Relaxed crystal structures

KLuTe2 (R-3m), relaxed in r2SCAN+rVV10:
{"group": "R-3m", "cell": {"a": 4.385, "c": 24.284}, "sites": [["K", "3a", 0, 0, 0], ["Lu", "3b", 0, 0, 0.5], ["Te", "6c", 0, 0, 0.2359]]}

KScTe2 (R3m), relaxed in r2SCAN+rVV10:
{"group": "R3m", "cell": {"a": 4.26, "c": 24.545}, "sites": [["K", "3a", 0, 0, 0.1667], ["Sc", "3a", 0, 0, -0.0015], ["Te", "3a", 0, 0, 0.3986], ["Te", "3a", 0, 0, 0.5991]]}

KLaTe2 (P-3m1), relaxed in r2SCAN+rVV10:
{"group": "P-3m1", "cell": {"a": 4.63, "c": 8.41}, "sites": [["K", "1b", 0, 0, 0.5], ["La", "1a", 0, 0, 0], ["Te", "2d", "1/3", "2/3", 0.2181]]}

KAcPo2 (P-3m1), relaxed in r2SCAN+rVV10:
{"group": "P-3m1", "cell": {"a": 4.839, "c": 8.674}, "sites": [["K", "1b", 0, 0, 0.5], ["Ac", "1a", 0, 0, 0], ["Po", "2d", "1/3", "2/3", 0.2273]]}

KAcPo2 (P3m1), relaxed in r2SCAN+rVV10:
{"group": "P3m1", "cell": {"a": 4.946, "c": 9.239}, "sites": [["K", "1c", "2/3", "1/3", 0.432], ["Ac", "1a", 0, 0, -0.0049], ["Po", "1b", "1/3", "2/3", 0.2092], ["Po", "1c", "2/3", "1/3", 0.8023]]}

KScTe2 (I4/mcm), relaxed in r2SCAN+rVV10:
{"group": "I4/mcm", "cell": {"a": 8.609, "c": 7.465}, "sites": [["K", "4a", 0, 0, 0.25], ["Sc", "4b", 0, 0.5, 0.25], ["Te", "8h", 0.1723, 0.6723, 0]]}

KLaTe2 (I41/amd), relaxed in r2SCAN+rVV10:
{"group": "I4_1/amd", "origin": 1, "cell": {"a": 6.624, "c": 13.582}, "sites": [["K", "4b", 0, 0, 0.5], ["La", "4a", 0, 0, 0], ["Te", "8e", 0, 0, 0.2351]]}

KAcPo2 (I41/amd), relaxed in r2SCAN+rVV10:
{"group": "I4_1/amd", "origin": 1, "cell": {"a": 6.899, "c": 14.133}, "sites": [["K", "4b", 0, 0, 0.5], ["Ac", "4a", 0, 0, 0], ["Po", "8e", 0, 0, 0.2394]]}

KYbPo2 (P-3m1), relaxed in r2SCAN+rVV10:
{"group": "P-3m1", "cell": {"a": 4.457, "c": 8.663}, "sites": [["K", "1b", 0, 0, 0.5], ["Yb", "1a", 0, 0, 0], ["Po", "2d", "1/3", "2/3", 0.2129]]}

KAcPo2 (P4/mmm), relaxed in r2SCAN+rVV10:
{"group": "P4/mmm", "cell": {"a": 4.202, "c": 8.685}, "sites": [["K", "1b", 0, 0, 0.5], ["Ac", "1a", 0, 0, 0], ["Po", "2h", 0.5, 0.5, 0.2287]]}
